Relaxed surfaces of ScIn3P4O16 (P-4m2)

Miller indices refer to the conventional cell with roughly a = 6.7 Å, c = 5.9 Å. A slab's termination, or an adsorbate's site, needn't be the most stable one. Unless it was free, the lattice is the bulk crystal's, which may come from another functional.

A (100) slab (6 In, 32 O, 8 P and 2 Sc atoms), relaxed in r2SCAN with the first 20 atoms held:
48
Lattice="5.8761 0 0 0 6.6656 0 0 0 27.2911" pbc="T T F"
P 1.458 0 11.971
In 4.403 0 11.971
O 2.441 1.188 11.971
O 4.898 2.142 11.971
P 0 3.333 11.971
In 2.938 3.333 11.971
O 4.898 4.523 11.971
O 2.441 5.477 11.971
O 0.493 0 13.175
O 0.978 3.333 13.162
O 3.935 0 14.128
O 3.435 3.333 14.116
Sc 0 0 15.304
P 2.938 0 15.304
O 1.942 1.176 15.304
O 5.383 2.129 15.304
In 1.473 3.333 15.304
P 4.418 3.333 15.304
O 5.383 4.537 15.304
O 1.942 5.49 15.304
O 3.396 3.333 7.432
O 3.995 0 7.474
O 1.898 1.158 8.544
O 5.45 2.149 8.523
P 4.43 3.333 8.546
O 5.45 4.517 8.523
O 1.898 5.508 8.544
P 2.941 0 8.56
Sc 5.775 0 8.708
In 1.57 3.333 8.674
O 3.873 0 9.827
O 3.532 3.333 9.829
O 0.484 0 10.769
O 0.986 3.333 10.782
O 3.941 0 16.478
O 3.427 3.333 16.493
O 0.58 0 17.403
O 0.871 3.333 17.452
In 4.485 0 18.586
In 2.842 3.333 18.602
P 1.462 0 18.695
O 2.5 1.167 18.73
P 5.863 3.333 18.742
O 2.5 5.499 18.73
O 4.824 2.166 18.777
O 4.824 4.5 18.777
O 0.432 0 19.809
O 1.026 3.333 19.85

A (112) slab (15 In, 80 O, 20 P and 5 Sc atoms), relaxed in r2SCAN:
120
Lattice="9.4266 0 0 0 11.1081 0 0 0 27.4444" pbc="T T F"
O 5.632 3.52 6.198
P 6.362 3.539 7.45
O 7.658 4.561 7.536
O 3.086 5.915 7.511
O 3.613 9.069 7.615
O 7.228 2.205 7.748
O 1.953 0.266 7.961
O 5.476 7.483 8.111
O 4.45 1.061 8.189
O 1.004 4.748 8.446
P 2.156 5.766 8.621
P 4.643 8.617 8.647
In 1.888 9.361 8.73
In 6.469 0.553 8.81
P 3.084 0.888 8.819
Sc 8.938 3.487 8.811
O 5.644 4.066 8.758
In 6.69 5.984 8.801
O 1.461 7.185 9.084
O 5.547 9.785 9.16
O 2.604 2.218 9.468
O 8.285 10.702 9.66
O 7.616 7.584 9.973
O 3.807 8.363 9.984
O 3.122 10.975 10.029
O 8.215 4.905 10.128
O 2.845 5.455 10.061
O 7.673 2.223 10.187
O 0.723 9.308 10.512
O 5.841 6.185 10.839
O 5.89 0.719 10.907
O 0.508 3.429 10.854
P 9.072 10.373 10.919
In 4.391 4.661 11.216
In 2.078 7.298 11.173
P 6.784 7.375 11.217
P 6.726 1.957 11.322
P 9.126 4.637 11.331
Sc 4.516 10.116 11.261
In 1.972 1.876 11.405
O 0.397 0.522 11.509
O 5.936 8.608 11.647
O 5.794 3.14 11.656
O 0.546 5.856 11.723
O 8.288 9.972 12.189
O 3.547 0.848 12.445
O 2.934 9.157 12.37
O 2.851 3.612 12.505
O 3.552 6.388 12.455
O 7.594 7.118 12.504
O 8.337 4.419 12.632
O 7.475 1.741 12.676
O 1.188 7.771 13.234
O 5.212 10.537 13.309
O 5.24 4.982 13.354
O 1.189 2.196 13.492
P 2.046 8.99 13.613
In 6.779 8.957 13.615
P 4.381 0.663 13.722
In 9.051 0.663 13.722
P 4.409 6.217 13.722
Sc 9.123 6.217 13.722
P 2.046 3.444 13.832
In 6.779 3.477 13.83
O 1.189 10.238 13.952
O 5.212 1.897 14.135
O 5.24 7.452 14.091
O 1.188 4.663 14.21
O 8.337 8.015 14.812
O 7.475 10.693 14.768
O 7.594 5.316 14.94
O 2.851 8.822 14.939
O 3.547 0.478 15
O 3.552 6.046 14.99
O 2.934 3.276 15.074
O 8.288 2.462 15.256
O 0.546 6.577 15.721
O 5.936 3.826 15.797
O 5.794 9.294 15.788
O 0.397 0.804 15.936
In 1.972 10.558 16.039
P 9.126 7.797 16.114
P 6.726 10.477 16.122
Sc 4.516 2.317 16.184
P 6.784 5.059 16.227
In 4.391 7.773 16.229
In 2.078 5.136 16.272
O 5.89 0.606 16.537
P 9.072 2.06 16.526
O 5.841 6.249 16.606
O 0.508 9.004 16.59
O 0.723 3.125 16.932
O 8.215 7.529 17.317
O 7.673 10.21 17.257
O 3.122 1.459 17.416
O 2.845 6.979 17.384
O 3.807 4.07 17.461
O 7.616 4.85 17.472
O 8.285 1.732 17.784
O 2.604 10.216 17.976
O 5.547 2.649 18.285
O 1.461 5.249 18.36
P 3.084 0.437 18.626
In 6.469 0.772 18.634
In 6.69 6.449 18.643
Sc 8.938 8.946 18.634
In 1.888 3.073 18.715
O 5.644 8.367 18.687
P 4.643 3.816 18.798
P 2.156 6.667 18.824
O 1.004 7.686 18.998
O 4.45 0.265 19.256
O 5.476 4.951 19.333
O 1.953 1.06 19.483
O 7.228 10.229 19.696
O 3.613 3.365 19.829
O 3.086 6.519 19.933
O 7.658 7.873 19.908
P 6.362 8.895 19.994
O 5.632 8.914 21.247

A (110) slab (9 In, 48 O, 12 P and 3 Sc atoms), relaxed in r2SCAN with the first 24 atoms held:
72
Lattice="5.8761 0 0 0 9.4266 0 0 0 28.3765" pbc="T T F"
O 1.942 0.832 12.173
O 0.978 3.872 12.163
O 4.898 5.555 12.163
O 3.935 8.595 12.173
Sc 0 0 13.005
P 2.938 0 13.005
P 0 4.713 13.005
In 2.938 4.713 13.005
O 3.935 0.832 13.837
O 4.898 3.872 13.847
O 0.978 5.555 13.847
O 1.942 8.595 13.837
O 0.493 1.505 14.51
O 2.441 3.197 14.521
O 3.435 6.23 14.521
O 5.383 7.921 14.51
P 1.458 2.357 15.362
In 4.403 2.357 15.362
In 1.473 7.07 15.362
P 4.418 7.07 15.362
O 2.441 1.516 16.202
O 0.493 3.208 16.213
O 5.383 6.218 16.213
O 3.435 7.91 16.202
O 4.745 0.662 7.33
O 1.131 8.765 7.33
O 4.067 4.026 7.436
O 1.809 5.4 7.436
P 0 0 8.159
P 2.938 4.713 8.216
In 2.938 0 8.323
Sc 0 4.713 8.449
O 0.886 0.965 9.029
O 4.99 8.462 9.029
O 2 3.783 9.093
O 3.876 5.643 9.093
O 3.461 1.471 9.824
O 5.363 3.236 9.837
O 0.513 6.19 9.837
O 2.415 7.956 9.824
In 1.477 2.342 10.637
In 4.399 7.084 10.637
P 4.418 2.341 10.666
P 1.458 7.085 10.666
O 5.399 1.501 11.505
O 3.427 3.164 11.508
O 2.449 6.263 11.508
O 0.478 7.926 11.505
O 4.886 0.83 16.885
O 3.944 3.9 16.854
O 1.932 5.526 16.854
O 0.99 8.597 16.885
P 0 0 17.723
In 2.938 0 17.744
Sc 0 4.713 17.713
P 2.938 4.713 17.682
O 1.969 3.838 18.501
O 3.907 5.588 18.501
O 0.961 0.877 18.552
O 4.915 8.549 18.552
O 5.281 3.336 19.233
O 0.595 6.09 19.233
O 3.526 1.404 19.346
O 2.35 8.023 19.346
In 1.502 2.387 20.006
In 4.374 7.04 20.006
P 4.428 2.408 20.161
P 1.448 7.019 20.161
O 5.572 1.779 21.003
O 3.311 3.096 20.984
O 2.565 6.331 20.984
O 0.305 7.647 21.003

A (210) slab (12 In, 64 O, 16 P and 4 Sc atoms), relaxed in r2SCAN with the first 44 atoms held:
96
Lattice="5.8761 0 0 0 14.9048 0 0 0 28.9515" pbc="T T F"
O 3.935 5.436 11.933
O 0.493 12.876 11.907
O 4.898 0.426 12.026
O 5.383 7.866 12.032
O 1.942 7.014 12.458
O 2.441 14.477 12.453
O 0.978 2.023 12.559
O 3.435 9.474 12.557
Sc 0 5.962 12.984
P 2.938 5.962 12.984
P 1.458 13.414 12.984
In 4.403 13.414 12.984
O 3.435 2.449 13.412
O 0.978 9.901 13.41
O 1.942 4.91 13.51
O 2.441 12.351 13.516
O 5.383 4.058 13.936
O 4.898 11.498 13.943
O 3.935 6.488 14.036
O 0.493 13.953 14.062
In 1.473 2.981 14.475
P 4.418 2.981 14.475
P 0 10.433 14.475
In 2.938 10.433 14.475
O 0.493 6.914 14.888
O 3.935 14.379 14.914
O 5.383 1.904 15.013
O 4.898 9.369 15.007
O 1.942 1.052 15.439
O 2.441 8.515 15.434
O 3.435 3.512 15.538
O 0.978 10.966 15.54
Sc 0 0 15.965
P 2.938 0 15.965
P 1.458 7.452 15.965
In 4.403 7.452 15.965
O 0.978 3.939 16.391
O 3.435 11.392 16.393
O 2.441 6.389 16.497
O 1.942 13.853 16.491
O 4.898 5.536 16.923
O 5.383 13.001 16.917
O 3.935 0.526 17.017
O 0.493 7.991 17.042
O 3.263 14.47 7.429
O 5.529 0.798 7.834
P 4.38 14.847 8.428
In 1.456 14.805 8.594
O 0.302 4.176 8.928
O 3.912 11.311 8.98
O 5.228 13.68 9.037
O 2.555 5.434 9.348
O 1.838 12.865 9.397
O 3.481 0.628 9.529
P 1.438 4.532 9.925
P 2.874 11.829 9.945
In 4.37 4.473 10.065
Sc 5.683 11.908 10.088
O 0.957 0.923 10.434
O 2.346 3.339 10.417
O 3.37 8.355 10.441
O 1.813 10.8 10.432
O 5.388 9.933 10.889
O 4.902 2.574 10.982
O 0.568 5.134 11.083
O 3.794 12.389 11.089
P 4.37 8.893 11.45
In 2.933 1.496 11.47
P 5.873 1.491 11.498
In 1.513 8.952 11.537
In 2.896 4.452 17.418
P 4.42 11.927 17.448
P 0.044 4.516 17.503
In 1.481 11.929 17.475
O 0.647 0.965 17.851
O 3.892 8.307 17.919
O 5.379 10.831 17.96
O 4.881 3.494 18.064
O 2.582 2.589 18.524
O 1.046 5.039 18.516
O 2.003 10.068 18.478
O 3.463 12.488 18.518
Sc 0.006 8.988 18.821
In 4.569 1.484 18.894
P 1.531 1.542 19.01
P 2.947 8.921 19.035
O 0.934 12.772 19.416
O 2.567 0.507 19.574
O 1.819 8.029 19.571
O 0.512 2.071 19.998
O 4.072 9.341 19.991
O 5.028 14.572 20.01
In 2.988 13.459 20.389
P 0.048 13.4 20.554
O 4.796 12.51 21.132
O 1.179 13.765 21.547
